Relaxed structures from a DFT study of interstitial H near the interface of amorphous Al2O3 on amorphous InGaZn4O7

They can include metastable forms and reference structures, such as a clean host or a free molecule. Learned potentials proposed many of the starting structures, and made any amorphous part.

A periodic cell (Al52Ga11HIn11O155Zn44, charge -1), relaxed in r2SCAN:
274
Lattice="11 0 0 0 11 0 0 0 25.5228" pbc="T T T"
Al 3.614 1.357 0.022
Zn 3.543 4.386 0.072
Zn 0.546 1.339 0.213
O 5.49 3.876 0.162
O 8.557 7.751 0.169
Al 10.667 4.572 0.36
Zn 2.204 6.985 0.432
Zn 5.074 8.63 0.399
Ga 6.626 0.492 0.528
Zn 10.495 7.894 0.504
O 6.999 9.725 0.585
In 7.541 5.793 0.693
O 3.194 8.861 0.796
Zn 8.598 2.292 1.444
O 2.977 5.595 1.449
O 5.978 7.197 1.423
O 3.935 1.867 1.679
O 10.404 1.537 1.804
O 6.851 1.352 2.128
O 7.724 3.956 2.059
O 10.846 4.451 2.14
O 0.88 7.585 2.1
In 7.732 8.422 2.135
In 5.676 3.184 2.297
Zn 4.456 6.494 2.41
O 8.625 6.543 2.524
Zn 1.349 5.656 2.623
Zn 2.386 8.877 2.655
Zn 10.688 10.868 2.74
O 9.55 9.308 2.947
Ga 3.053 0.954 3.041
O 1.667 10.67 2.985
Zn 0.314 2.75 3.18
O 4.861 4.859 3.353
In 8.924 4.791 3.641
Zn 10.534 7.677 3.572
O 3.798 7.89 3.644
O 6.965 9.576 3.663
O 2.144 2.402 3.813
O 4.399 10.954 3.793
Zn 6.321 0.6 3.855
O 5.45 2.468 4.413
Zn 5.26 8.962 4.446
O 1.936 5.458 4.483
Ga 8.673 10.006 4.607
O 10.302 0.151 4.746
O 10.168 3.327 4.709
In 3.405 3.828 4.723
Zn 5.742 5.767 4.85
O 0.983 8.414 4.865
O 9.943 6.334 5.004
Zn 1.106 10.378 5.038
Zn 2.631 7.26 5.121
O 7.563 5.014 5.289
O 7.684 0.428 5.352
O 6.384 7.41 5.563
Zn 4.322 0.582 5.664
Zn 9.439 1.594 5.842
In 0.347 4.812 5.79
Ga 8.171 6.881 5.889
O 8.957 8.677 5.856
O 2.46 0.223 6.146
O 4.672 4.673 6.12
In 6.457 3.258 6.168
O 5.024 9.772 6.215
In 10.823 8.031 6.62
O 1.895 3.561 6.657
Zn 1.512 1.653 6.917
O 3.314 7.676 6.876
Zn 6.651 10.773 6.89
O 5.431 1.451 7.068
O 8.208 2.45 7.124
Zn 5.371 8.125 7.224
Zn 2.908 9.596 7.344
O 0.607 6.212 7.44
O 10.729 1.435 7.549
O 8.712 6.865 7.731
O 0.919 9.386 7.68
Zn 4.665 5.088 8.008
O 6.244 4.004 8.25
Zn 2.352 6.814 8.29
Zn 9.734 2.876 8.425
O 6.746 9.594 8.421
Ga 1.998 3.797 8.521
O 5.603 6.738 8.543
Zn 4.225 1.165 8.555
Zn 0.114 10.842 8.618
Zn 6.969 2.253 8.694
Zn 7.299 5.64 8.711
Zn 10.284 5.778 8.894
O 3.859 10.281 8.944
O 2.585 2.098 8.963
In 8.328 8.463 9.128
O 8.818 4.512 9.195
O 3.121 5.073 9.194
O 0.381 3.968 9.362
O 9.515 10.117 9.637
O 5.695 1.378 9.925
O 2.463 7.572 10.017
Zn 5.677 10.202 10.041
O 8.591 2.055 10.051
O 10.461 7.103 10.32
O 1.14 10.941 10.314
Zn 5.543 7.249 10.394
O 7.548 7.053 10.467
Ga 8.526 0.341 10.698
In 2.832 9.57 10.667
Ga 8.408 3.772 10.853
In 2.168 1.663 11.005
Ga 1.089 7.19 11.149
Zn 3.429 5.13 11.24
O 4.775 8.828 11.244
Zn 0.345 4.301 11.286
Zn 10.734 9.858 11.307
O 7.15 10.377 11.324
Ga 5.458 2.432 11.382
O 6.679 3.829 11.434
O 3.783 3.2 11.675
O 3.502 0.285 11.836
O 9.556 4.857 11.799
Zn 9.005 6.908 11.792
O 4.931 6.131 11.965
O 1.571 5.635 12.13
O 1.242 8.791 12.059
O 9.664 0.311 12.156
O 0.694 2.592 12.173
O 9.406 8.66 12.624
Zn 6.453 5.289 12.758
Zn 4.837 7.89 12.943
Ga 10.185 1.798 13.01
Zn 7.787 9.653 12.997
O 5.702 1.571 13.128
O 8.625 2.787 13.268
Al 4.156 0.533 13.423
O 8.007 6.137 13.646
Zn 9.282 4.689 13.749
Zn 0.037 8.736 13.656
Zn 4.247 3.329 13.826
Al 1.352 5.548 14.038
O 3.235 7.448 14.094
O 6.421 8.358 14.088
Ga 7.076 2.389 14.188
Zn 1.573 2.61 14.231
O 0.227 6.935 14.234
O 3.25 1.681 14.299
O 6.118 4.057 14.331
O 2.725 4.42 14.283
O 0.018 4.247 14.394
O 4.25 9.99 14.359
O 0.088 1.353 14.493
O 7.237 10.691 14.618
H 3.637 6.808 14.757
O 1.296 9.757 14.803
Al 7.601 7.292 14.954
Al 2.865 8.968 14.988
Al 5.825 9.785 15.244
Al 0.359 0.06 15.585
O 9.034 7.914 15.839
O 7.788 1.912 15.861
Al 8.112 0.21 16.032
Al 5.829 4.806 16.037
O 1.372 5.682 16.047
O 4.209 5.796 15.986
Al 10.939 6.884 15.977
O 9.712 10.483 15.976
O 4.607 3.334 16.238
Al 0.071 4.194 16.224
Al 2.981 4.39 16.166
O 6.721 6.427 16.199
O 1.614 3.158 16.278
O 5.354 0.215 16.56
O 9.909 5.604 16.577
O 3.105 8.377 16.617
O 6.273 8.912 16.707
O 7.346 4.22 16.957
Al 9.696 9.047 17.003
O 0.9 0.513 17.115
Al 4.872 1.833 17.136
O 0.301 8.278 17.056
O 10.006 3.147 17.185
Al 8.02 2.659 17.501
Al 3.513 6.494 17.516
Al 1.637 1.968 17.567
Al 8.493 5.396 17.578
Al 6.384 7.479 17.796
O 7.734 10.905 17.75
Al 1.869 8.665 17.87
O 3.315 1.523 17.962
O 3.052 4.763 17.952
Al 6.051 10.255 17.993
O 6.223 2.356 18.237
O 5.026 6.53 18.461
O 7.735 6.632 18.588
O 2.383 7.207 18.658
O 9.498 9.439 18.709
O 8.915 1.879 18.909
O 1.141 2.947 18.949
O 2.23 10.038 18.871
Al 10.251 3.133 19.046
O 9.09 4.56 19.114
O 5.932 8.818 19.086
Al 8.952 0.141 19.23
Al 3.343 0.344 19.286
O 5.104 0.152 19.355
Al 2.512 4.194 19.522
Al 5.75 3.101 19.74
O 3.952 3.112 20.112
O 6.444 4.699 20.087
O 1.106 5.306 20.071
Al 5.183 5.929 20.121
Al 9.999 8.499 20.091
Al 8.15 5.636 20.186
O 0.725 8.421 20.162
O 10.678 0.263 20.285
Al 1.999 6.968 20.367
O 9.334 6.984 20.478
Al 1.178 10.156 20.456
O 3.548 5.582 20.642
Al 5.025 8.644 20.594
O 7.775 10.863 20.559
O 2.45 0.423 20.819
Al 6.117 0.354 20.904
O 10.509 3.048 20.906
O 3.299 8.332 20.997
O 5.913 2.082 21.17
O 5.85 7.162 21.206
Al 0.54 4.374 21.429
Al 10.73 1.46 21.665
O 9.501 9.188 21.651
O 5.299 9.983 21.673
Al 4.26 2.63 21.86
O 2.164 3.776 22.03
O 8.346 5.56 22.044
O 1.815 6.644 22.158
Al 9.017 7.302 22.209
Al 8.417 10.504 22.236
O 0.943 10.065 22.389
O 9.229 1.155 22.534
Al 3.265 5.334 22.528
Al 2.338 0.325 22.618
O 3.96 1.146 22.779
O 4.7 4.093 22.808
Al 2.965 8.068 22.777
O 1.054 1.634 22.918
O 6.834 0.326 22.979
O 10.758 4.816 22.964
O 7.621 7.948 23.019
Al 5.966 7.22 23.112
O 4.201 6.822 23.165
O 10.432 7.497 23.279
O 7.529 3.382 23.396
Al 8.928 4.587 23.361
Al 10.613 9.307 23.417
Al 5.061 10.548 23.404
O 3.255 9.835 23.492
Al 7.884 1.668 23.566
Al 0.807 6.357 23.687
Al 1.63 3.273 23.774
O 8.962 9.959 23.903
Al 6.017 4.218 24.013
O 2.254 5.087 24.09
O 5.738 8.865 24.105
O 6.527 5.876 24.213
O 1.934 7.857 24.252
Al 7.701 8.892 24.575
O 3.022 2.747 24.733
Al 2.11 9.566 25.029
O 5.04 0.408 25.08
O 0.387 3.164 25.1
O 9.059 4.724 25.133
O 0.288 9.524 25.12
O 7.991 1.471 25.284
O 2.163 0.337 25.431
O 0.319 6.144 25.439

A periodic cell (Al52Ga11HIn11O155Zn44, charge -1), relaxed in r2SCAN:
274
Lattice="11 0 0 0 11 0 0 0 25.5228" pbc="T T T"
Al 3.607 1.355 0.036
Zn 3.547 4.393 0.069
Zn 0.541 1.337 0.242
O 5.498 3.894 0.156
O 8.544 7.748 0.161
Al 10.66 4.575 0.357
Zn 2.195 6.997 0.437
Zn 5.065 8.631 0.404
Ga 6.617 0.49 0.524
Zn 10.484 7.895 0.49
O 6.982 9.72 0.589
In 7.533 5.791 0.689
O 3.183 8.863 0.794
Zn 8.598 2.285 1.445
O 2.973 5.6 1.443
O 5.98 7.194 1.418
O 3.939 1.864 1.688
O 10.398 1.531 1.828
O 6.851 1.355 2.122
O 7.723 3.956 2.056
O 10.839 4.459 2.136
O 0.871 7.591 2.08
In 7.734 8.43 2.144
In 5.671 3.18 2.301
Zn 4.454 6.497 2.405
O 8.638 6.551 2.516
Zn 1.345 5.662 2.617
Zn 2.363 8.894 2.671
Zn 10.718 10.883 2.824
O 9.544 9.327 2.979
O 1.674 10.681 3.006
Ga 3.051 0.95 3.061
Zn 0.322 2.759 3.179
O 4.863 4.859 3.346
In 8.93 4.796 3.631
Zn 10.526 7.681 3.555
O 3.801 7.9 3.627
O 6.968 9.57 3.683
Zn 6.349 0.588 3.844
O 2.155 2.428 3.797
O 4.424 10.954 3.777
O 5.44 2.462 4.433
Zn 5.234 8.996 4.446
O 1.933 5.466 4.475
Ga 8.675 10.002 4.644
O 10.175 3.338 4.705
In 3.405 3.843 4.725
O 10.31 0.149 4.807
Zn 5.748 5.779 4.836
O 0.982 8.405 4.828
O 9.939 6.346 5.01
Zn 2.63 7.271 5.097
Zn 1.079 10.359 5.234
O 7.564 5.014 5.271
O 7.692 0.445 5.356
Zn 4.385 0.672 5.63
O 6.39 7.413 5.566
In 0.345 4.819 5.788
Zn 9.459 1.616 5.877
Ga 8.168 6.865 5.91
O 8.943 8.678 5.912
O 2.534 0.33 6.125
O 4.684 4.685 6.11
In 6.481 3.273 6.181
O 5.027 9.809 6.222
In 10.834 8.013 6.597
O 1.906 3.604 6.665
O 3.333 7.726 6.832
Zn 6.661 10.81 6.904
Zn 1.54 1.689 6.954
O 5.474 1.486 7.081
O 8.237 2.49 7.142
Zn 5.408 8.147 7.215
Zn 3.004 9.666 7.298
O 0.617 6.222 7.446
O 0.909 9.572 7.412
O 10.755 1.505 7.588
O 8.711 6.811 7.746
Zn 4.708 5.137 7.981
O 6.268 4.038 8.249
Zn 2.392 6.834 8.225
O 6.782 9.621 8.42
Zn 9.73 2.902 8.5
Ga 2.013 3.857 8.523
Zn 4.257 1.221 8.552
O 5.617 6.774 8.551
Zn 0.105 10.855 8.6
Zn 7.015 2.318 8.751
Zn 7.327 5.622 8.825
Zn 10.272 5.738 8.897
O 3.903 10.337 8.932
O 2.624 2.165 8.966
In 8.386 8.49 9.074
O 3.155 5.14 9.166
O 0.44 4.027 9.433
O 8.831 4.485 9.366
O 9.569 10.12 9.679
O 5.706 1.404 9.942
O 2.429 7.731 9.885
Zn 5.738 10.252 10.041
O 8.598 2.042 10.067
O 10.468 7.139 10.253
O 1.183 10.971 10.262
O 7.555 7.114 10.435
Zn 5.563 7.317 10.387
In 2.873 9.646 10.653
Ga 8.601 0.358 10.776
In 2.146 1.718 10.981
Ga 1.109 7.271 11.032
Ga 8.463 3.686 11.079
Zn 3.521 5.147 11.156
O 4.787 8.882 11.245
O 7.197 10.395 11.349
Ga 5.463 2.47 11.386
O 6.648 3.9 11.377
Zn 0.42 4.413 11.359
Zn 10.821 9.958 11.37
O 3.789 3.243 11.692
Zn 9.014 6.955 11.701
O 3.438 0.337 11.878
O 9.625 4.951 11.865
O 4.96 6.169 11.968
O 1.728 5.789 12.07
O 1.224 8.791 12.074
O 9.795 0.385 12.181
O 0.744 2.678 12.199
Zn 6.512 5.322 12.737
O 9.399 8.621 12.688
O 8.488 2.652 12.913
Zn 4.767 7.908 12.93
Zn 7.765 9.607 13.001
O 5.657 1.595 13.13
Ga 10.193 1.942 13.1
Al 4.115 0.572 13.453
O 7.997 6.218 13.651
Zn 0.017 8.589 13.684
Zn 4.256 3.353 13.819
Zn 9.643 5.258 13.803
Al 1.967 6.074 13.93
O 3.121 7.455 14.005
Ga 7.108 2.405 14.093
O 6.33 8.346 14.107
Zn 1.564 2.672 14.156
O 6.149 4.061 14.311
O 2.698 4.472 14.283
O 0.259 6.686 14.287
O 0.184 1.253 14.442
O 3.244 1.736 14.365
O 10.582 3.774 14.424
O 4.212 10.003 14.359
O 7.22 10.652 14.602
O 1.25 9.622 14.838
Al 7.541 7.316 14.973
Al 2.865 8.928 14.966
H 4.178 6.388 15.197
Al 5.793 9.79 15.245
Al 0.356 10.983 15.559
O 7.793 1.904 15.77
O 4.308 5.773 15.945
O 8.971 7.806 15.907
Al 8.125 0.194 15.98
Al 5.952 4.722 16.029
O 9.702 10.409 15.955
Al 10.758 3.778 16.137
O 1.865 6.026 16.109
Al 0.236 6.712 16.102
O 4.596 3.369 16.22
Al 2.907 4.389 16.159
O 6.681 6.391 16.184
O 1.482 3.23 16.286
O 5.324 0.206 16.549
O 10.15 5.43 16.648
O 3.156 8.416 16.624
O 6.323 8.923 16.7
O 7.453 4.186 16.949
Al 9.694 8.961 16.983
O 0.899 0.504 17.07
Al 4.824 1.833 17.087
O 0.313 8.22 17.075
O 9.848 2.871 17.269
Al 7.958 2.541 17.525
Al 3.37 6.508 17.451
Al 1.596 1.97 17.557
Al 8.598 5.373 17.584
O 7.723 0.026 17.726
Al 6.363 7.459 17.771
O 3.28 1.546 17.935
O 3.075 4.737 17.932
Al 1.887 8.704 17.862
Al 6.054 10.27 17.985
O 6.164 2.373 18.185
O 4.957 6.542 18.391
O 7.736 6.596 18.536
O 2.344 7.232 18.663
O 9.459 9.448 18.675
O 1.086 2.939 18.938
O 2.22 10.07 18.87
O 8.758 1.916 19.107
Al 10.183 3.076 19.132
O 9.159 4.588 19.131
O 5.919 8.819 19.062
O 5.092 0.165 19.345
Al 8.918 0.153 19.252
Al 3.333 0.381 19.285
Al 2.501 4.196 19.508
Al 5.729 3.097 19.718
O 6.425 4.703 20.034
O 3.929 3.094 20.095
O 1.103 5.3 20.071
Al 5.155 5.936 20.054
Al 9.974 8.532 20.078
Al 8.139 5.642 20.166
O 0.7 8.439 20.163
O 10.658 0.273 20.264
Al 1.977 6.978 20.367
O 9.278 7.027 20.452
Al 1.166 10.169 20.454
O 3.538 5.572 20.618
Al 5.008 8.645 20.575
O 7.739 10.8 20.56
O 2.432 0.445 20.816
Al 6.1 0.352 20.914
O 10.512 3.032 20.953
O 3.28 8.335 20.988
O 5.9 2.085 21.15
O 5.833 7.152 21.165
Al 0.548 4.368 21.437
Al 10.726 1.434 21.691
O 9.507 9.204 21.656
O 5.273 9.977 21.666
Al 4.243 2.634 21.852
O 2.173 3.765 22.03
O 8.356 5.556 22.021
O 1.81 6.64 22.151
Al 9.009 7.306 22.195
Al 8.386 10.483 22.242
O 0.92 10.094 22.378
O 9.21 1.131 22.529
Al 3.266 5.332 22.517
Al 2.331 0.333 22.619
O 3.957 1.146 22.769
O 4.7 4.093 22.796
Al 2.959 8.067 22.772
O 1.051 1.637 22.935
O 6.81 0.33 22.965
O 10.76 4.819 22.965
O 7.607 7.96 22.989
O 4.198 6.822 23.144
Al 5.959 7.217 23.085
O 10.424 7.496 23.263
O 7.528 3.381 23.382
Al 8.927 4.589 23.351
Al 10.595 9.312 23.404
Al 5.045 10.546 23.402
O 3.238 9.838 23.485
Al 7.873 1.665 23.559
Al 0.804 6.358 23.684
Al 1.633 3.272 23.786
O 8.937 9.951 23.907
Al 6.017 4.222 24.001
O 2.256 5.085 24.082
O 5.729 8.861 24.1
O 6.532 5.88 24.185
O 1.93 7.855 24.244
Al 7.679 8.882 24.573
O 3.03 2.747 24.737
Al 2.099 9.567 25.028
O 5.03 0.405 25.077
O 0.39 3.163 25.111
O 9.053 4.724 25.124
O 0.278 9.522 25.101
O 7.979 1.471 25.276
O 2.154 0.338 25.433
O 0.313 6.144 25.43

A periodic cell (Al52Ga11HIn11O155Zn44, charge +1), relaxed in r2SCAN:
274
Lattice="11 0 0 0 11 0 0 0 25.5228" pbc="T T T"
Al 3.624 1.36 0.05
Zn 3.56 4.392 0.054
Zn 0.554 1.331 0.216
O 5.512 3.888 0.179
O 8.566 7.759 0.186
Al 10.686 4.576 0.356
Zn 2.249 6.977 0.394
Zn 10.519 7.901 0.441
Zn 5.091 8.643 0.393
Ga 6.647 0.505 0.522
O 7.008 9.735 0.594
In 7.565 5.819 0.675
O 3.211 8.849 0.804
Zn 8.618 2.311 1.431
O 2.989 5.597 1.446
O 6.011 7.199 1.44
O 3.946 1.879 1.71
O 10.419 1.552 1.842
O 6.873 1.367 2.132
O 7.751 3.984 2.07
O 10.846 4.466 2.148
O 0.872 7.597 2.086
In 7.742 8.451 2.134
In 5.693 3.19 2.281
Zn 4.463 6.511 2.385
Zn 1.35 5.691 2.583
O 8.699 6.599 2.578
Zn 2.356 8.892 2.64
Zn 10.7 10.89 2.808
Ga 3.041 0.946 3.048
O 9.531 9.352 2.984
O 1.66 10.675 3.044
Zn 0.328 2.772 3.173
O 4.864 4.868 3.332
Zn 10.475 7.66 3.51
In 8.936 4.809 3.643
O 3.788 7.893 3.626
O 6.945 9.566 3.68
Zn 6.316 0.6 3.844
O 2.152 2.421 3.813
O 4.402 10.966 3.802
O 5.46 2.489 4.4
O 1.936 5.449 4.45
Zn 5.237 8.959 4.443
Ga 8.646 9.994 4.636
O 10.188 3.358 4.713
In 3.418 3.836 4.666
O 10.275 0.151 4.809
Zn 5.725 5.754 4.839
O 0.93 8.367 4.824
O 9.943 6.306 5.05
Zn 2.605 7.276 5.074
Zn 1.038 10.319 5.184
O 7.549 5.003 5.272
O 7.655 0.421 5.371
O 6.349 7.382 5.579
Zn 4.306 0.568 5.665
In 0.364 4.817 5.754
Zn 9.418 1.57 5.909
Ga 8.123 6.84 5.916
O 8.909 8.636 5.867
O 2.453 0.26 6.149
O 4.638 4.655 6.1
In 6.44 3.239 6.178
O 4.988 9.752 6.215
In 10.778 7.947 6.575
O 1.823 3.581 6.662
O 3.259 7.686 6.836
Zn 6.607 10.773 6.897
O 5.401 1.45 7.049
Zn 1.509 1.651 6.981
O 8.191 2.47 7.143
Zn 5.343 8.122 7.235
Zn 2.89 9.603 7.338
O 0.558 6.159 7.438
O 0.824 9.484 7.436
O 10.702 1.484 7.579
O 8.686 6.806 7.742
Zn 4.656 5.105 7.981
O 6.222 4.016 8.224
Zn 2.337 6.78 8.23
O 6.702 9.578 8.406
Zn 9.69 2.853 8.534
Ga 1.965 3.817 8.522
O 5.569 6.739 8.55
Zn 4.224 1.172 8.562
Zn 0.052 10.824 8.57
Zn 6.97 2.318 8.767
Zn 7.276 5.588 8.841
O 2.543 2.089 8.863
Zn 10.22 5.704 8.928
O 3.828 10.287 8.93
O 3.101 5.098 9.144
In 8.28 8.438 9.091
O 0.385 3.987 9.421
O 8.777 4.44 9.357
O 9.469 10.084 9.577
O 5.67 1.384 9.934
O 2.36 7.651 9.892
Zn 5.625 10.185 10.044
O 8.546 2.008 10.075
O 10.404 7.123 10.245
O 1.115 10.93 10.225
O 7.496 7.039 10.425
Zn 5.491 7.247 10.408
Ga 8.483 0.289 10.692
In 2.795 9.569 10.666
In 2.12 1.656 10.926
Ga 8.405 3.66 11.095
Ga 1.041 7.209 11.056
Zn 3.449 5.094 11.223
O 4.712 8.806 11.25
Zn 10.704 9.835 11.241
O 7.111 10.316 11.3
Ga 5.364 2.466 11.375
O 6.594 3.86 11.402
Zn 0.359 4.339 11.374
O 3.655 3.161 11.477
Zn 8.947 6.92 11.725
O 3.439 0.279 11.799
O 9.574 4.919 11.85
O 4.918 6.114 11.978
O 1.143 8.783 12.007
O 9.676 0.245 12.094
O 0.65 2.563 12.119
O 1.631 5.718 12.083
O 9.333 8.619 12.617
Zn 6.466 5.291 12.785
Ga 10.133 1.756 12.944
O 8.519 2.657 12.936
Zn 4.696 7.844 12.979
Zn 7.697 9.587 12.989
O 5.582 1.635 13.159
Al 4.042 0.531 13.399
O 7.995 6.199 13.645
Zn 10.951 8.699 13.648
Zn 9.662 5.25 13.79
O 2.95 7.537 13.879
Al 1.844 6.117 13.968
Ga 7.135 2.399 14.12
Zn 4.362 3.145 14.116
O 3.125 4.732 14.148
O 6.314 8.336 14.097
O 3.067 1.715 14.189
Zn 1.406 2.62 14.15
O 0.16 6.829 14.208
O 6.207 4.054 14.369
O 10.974 4.06 14.406
O 4.185 10.017 14.355
O 10.969 1.308 14.461
H 3.803 5.378 14.521
O 7.198 10.662 14.592
O 1.22 9.713 14.778
Al 2.811 8.938 14.93
Al 7.561 7.33 14.966
Al 5.769 9.784 15.248
Al 0.315 0.032 15.553
O 7.818 1.896 15.784
O 1.712 5.881 15.892
O 9.016 7.858 15.854
Al 8.103 0.178 15.993
O 4.351 5.719 16.032
Al 0.15 6.79 16.012
O 9.693 10.429 15.98
Al 5.95 4.8 16.071
O 1.627 3.23 16.235
O 4.577 3.259 16.18
Al 10.938 3.96 16.151
O 6.784 6.416 16.23
Al 2.997 4.433 16.253
O 5.339 0.196 16.552
O 10.112 5.517 16.626
O 3.14 8.386 16.57
O 6.315 8.916 16.701
O 0.933 0.553 17.027
O 7.442 4.201 16.969
O 0.339 8.239 17.046
Al 9.713 8.979 16.991
Al 4.877 1.801 17.154
O 9.946 2.996 17.19
Al 1.658 1.99 17.535
Al 8.037 2.591 17.49
Al 3.561 6.553 17.466
Al 8.594 5.394 17.578
O 7.733 10.976 17.736
Al 6.445 7.483 17.807
Al 1.91 8.679 17.845
O 3.316 1.543 17.963
O 3.081 4.795 17.979
Al 6.076 10.255 17.988
O 6.218 2.378 18.206
O 5.059 6.566 18.459
O 7.806 6.627 18.577
O 2.429 7.23 18.641
O 9.494 9.431 18.689
O 2.228 10.064 18.841
O 1.136 2.969 18.904
O 8.873 1.895 18.992
Al 10.252 3.102 19.078
O 9.177 4.577 19.115
O 5.99 8.833 19.093
Al 8.956 0.142 19.232
O 5.113 0.162 19.333
Al 3.35 0.353 19.278
Al 2.537 4.212 19.54
Al 5.779 3.111 19.733
O 3.976 3.119 20.11
O 6.478 4.708 20.067
O 1.136 5.317 20.076
Al 5.21 5.938 20.11
O 0.741 8.427 20.147
Al 10.012 8.508 20.086
Al 8.197 5.633 20.179
O 10.689 0.263 20.271
Al 2.023 6.983 20.353
Al 1.19 10.16 20.44
O 9.362 6.99 20.49
O 3.579 5.588 20.645
Al 5.054 8.65 20.591
O 7.783 10.842 20.562
O 2.462 0.43 20.808
Al 6.129 0.356 20.883
O 10.551 3.038 20.921
O 3.321 8.346 20.991
O 5.94 2.083 21.158
O 5.87 7.166 21.209
Al 0.562 4.384 21.431
Al 10.754 1.447 21.672
O 9.526 9.194 21.659
O 5.312 9.996 21.67
Al 4.291 2.636 21.856
O 2.186 3.781 22.033
O 8.37 5.556 22.045
O 1.837 6.654 22.154
Al 9.037 7.303 22.214
Al 8.425 10.502 22.238
O 0.962 10.073 22.375
O 9.248 1.149 22.535
Al 3.288 5.343 22.524
Al 2.362 0.328 22.601
O 3.982 1.153 22.774
O 4.722 4.094 22.819
Al 2.981 8.08 22.77
O 1.078 1.628 22.935
O 6.85 0.331 22.999
O 10.783 4.816 22.975
O 7.64 7.943 23.028
Al 5.982 7.224 23.108
O 4.217 6.833 23.172
O 10.445 7.502 23.297
O 7.551 3.384 23.411
Al 8.952 4.586 23.36
Al 10.627 9.319 23.396
Al 5.079 10.571 23.401
O 3.266 9.855 23.504
Al 7.908 1.669 23.567
Al 0.827 6.361 23.678
Al 1.647 3.268 23.775
O 8.974 9.96 23.909
Al 6.039 4.22 24.017
O 2.279 5.091 24.094
O 5.759 8.876 24.109
O 6.539 5.882 24.228
O 1.948 7.87 24.248
Al 7.71 8.899 24.571
O 3.033 2.741 24.749
Al 2.128 9.576 25.032
O 5.054 0.423 25.095
O 0.403 3.158 25.116
O 9.075 4.732 25.142
O 0.304 9.546 25.108
O 8.022 1.479 25.291
O 0.346 6.143 25.441
O 2.18 0.33 25.515
